Relaxed surfaces of BaSbSe2F (P-1)

Miller indices refer to the conventional cell with roughly a = 6.2 Å, b = 6.3 Å, c = 13.8 Å, alpha = 85.3°, beta = 85.2°, gamma = 89.8°. A slab's termination, or an adsorbate's site, needn't be the most stable one. Unless it was free, the lattice is the bulk crystal's, which may come from another functional.

A (001) slab (4 Ba, 4 F, 4 Sb and 8 Se atoms), relaxed in RPBE:
20
Lattice="6.23 0 0 0.0191 6.3317 0 0 0 26.3998" pbc="T T F"
Se 3.056 0.813 7.256
Se 6.192 4.7 7.255
Sb 5.68 0.956 7.67
Sb 2.585 4.555 7.67
Se 5.792 1.138 10.227
Se 2.69 4.379 10.228
Ba 2.683 1.173 11.621
Ba 5.808 4.345 11.621
F 1.125 2.756 13.181
F 4.24 2.764 13.18
F 1.133 5.93 13.219
F 4.248 5.922 13.219
Ba 5.786 1.181 14.778
Ba 2.681 4.34 14.779
Se 2.677 1.216 16.173
Se 5.799 4.307 16.171
Sb 2.789 1.398 18.73
Sb 5.903 4.131 18.729
Se 5.413 1.541 19.144
Se 2.297 3.985 19.145

A (001) slab with H added as an adsorbate (4 Ba, 4 F, 1 H, 4 Sb and 8 Se atoms, net moment 0.3 μB), relaxed in RPBE with the first 14 atoms held:
21
Lattice="6.23 0 0 0.0191 6.3317 0 0 0 26.3998" pbc="T T F"
Se 3.056 0.813 6.006
Se 6.192 4.7 6.005
Sb 5.68 0.956 6.42
Sb 2.585 4.555 6.42
Se 5.792 1.138 8.977
Se 2.69 4.379 8.978
Ba 2.683 1.173 10.371
Ba 5.808 4.345 10.371
F 1.125 2.756 11.931
F 4.24 2.764 11.93
F 1.133 5.93 11.969
F 4.248 5.922 11.969
Ba 5.786 1.181 13.528
Ba 2.681 4.34 13.529
Se 2.71 1.177 14.939
Se 5.763 4.345 14.899
Sb 5.456 4.528 17.435
Sb 2.866 1.338 17.5
Se 2.92 4.031 17.781
H 5.798 2.666 17.892
Se 5.449 1.024 17.978

A (001) slab with H added as an adsorbate (4 Ba, 4 F, 1 H, 4 Sb and 8 Se atoms, net moment 0.1 μB), relaxed in RPBE with the first 14 atoms held:
21
Lattice="6.23 0 0 0.0191 6.3317 0 0 0 26.3998" pbc="T T F"
Se 3.056 0.813 6.006
Se 6.192 4.7 6.005
Sb 5.68 0.956 6.42
Sb 2.585 4.555 6.42
Se 5.792 1.138 8.977
Se 2.69 4.379 8.978
Ba 2.683 1.173 10.371
Ba 5.808 4.345 10.371
F 1.125 2.756 11.931
F 4.24 2.764 11.93
F 1.133 5.93 11.969
F 4.248 5.922 11.969
Ba 5.786 1.181 13.528
Ba 2.681 4.34 13.529
Se 2.648 1.187 14.957
Se 5.81 4.324 14.961
Sb 2.465 1.331 17.515
Sb 5.956 4.137 17.524
Se 5.24 0.725 17.662
Se 2.338 3.943 17.903
H 5.346 0.833 19.137

A (001) slab with H added as an adsorbate (4 Ba, 4 F, 1 H, 4 Sb and 8 Se atoms, net moment 0.1 μB), relaxed in RPBE with the first 14 atoms held:
21
Lattice="6.23 0 0 0.0191 6.3317 0 0 0 26.3998" pbc="T T F"
Se 3.056 0.813 6.006
Se 6.192 4.7 6.005
Sb 5.68 0.956 6.42
Sb 2.585 4.555 6.42
Se 5.792 1.138 8.977
Se 2.69 4.379 8.978
Ba 2.683 1.173 10.371
Ba 5.808 4.345 10.371
F 1.125 2.756 11.931
F 4.24 2.764 11.93
F 1.133 5.93 11.969
F 4.248 5.922 11.969
Ba 5.786 1.181 13.528
Ba 2.681 4.34 13.529
Se 2.653 1.167 14.984
Se 5.801 4.324 14.985
H 5.171 0.573 16.748
Sb 2.341 1.255 17.542
Sb 5.896 3.989 17.546
Se 2.281 3.854 17.971
Se 5.049 0.609 18.213

A (001) slab (4 Ba, 4 F, 4 Sb and 8 Se atoms), relaxed in RPBE with the first 14 atoms held:
20
Lattice="6.23 0 0 0.0191 6.3317 0 0 0 26.3998" pbc="T T F"
Se 3.056 0.813 6.006
Se 6.192 4.7 6.005
Sb 5.68 0.956 6.42
Sb 2.585 4.555 6.42
Se 5.792 1.138 8.977
Se 2.69 4.379 8.978
Ba 2.683 1.173 10.371
Ba 5.808 4.345 10.371
F 1.125 2.756 11.931
F 4.24 2.764 11.93
F 1.133 5.93 11.969
F 4.248 5.922 11.969
Ba 5.786 1.181 13.528
Ba 2.681 4.34 13.529
Se 2.706 1.184 14.924
Se 5.765 4.349 14.92
Sb 2.878 1.301 17.485
Sb 5.619 4.46 17.48
Se 5.462 0.751 17.898
Se 3.035 3.923 17.91
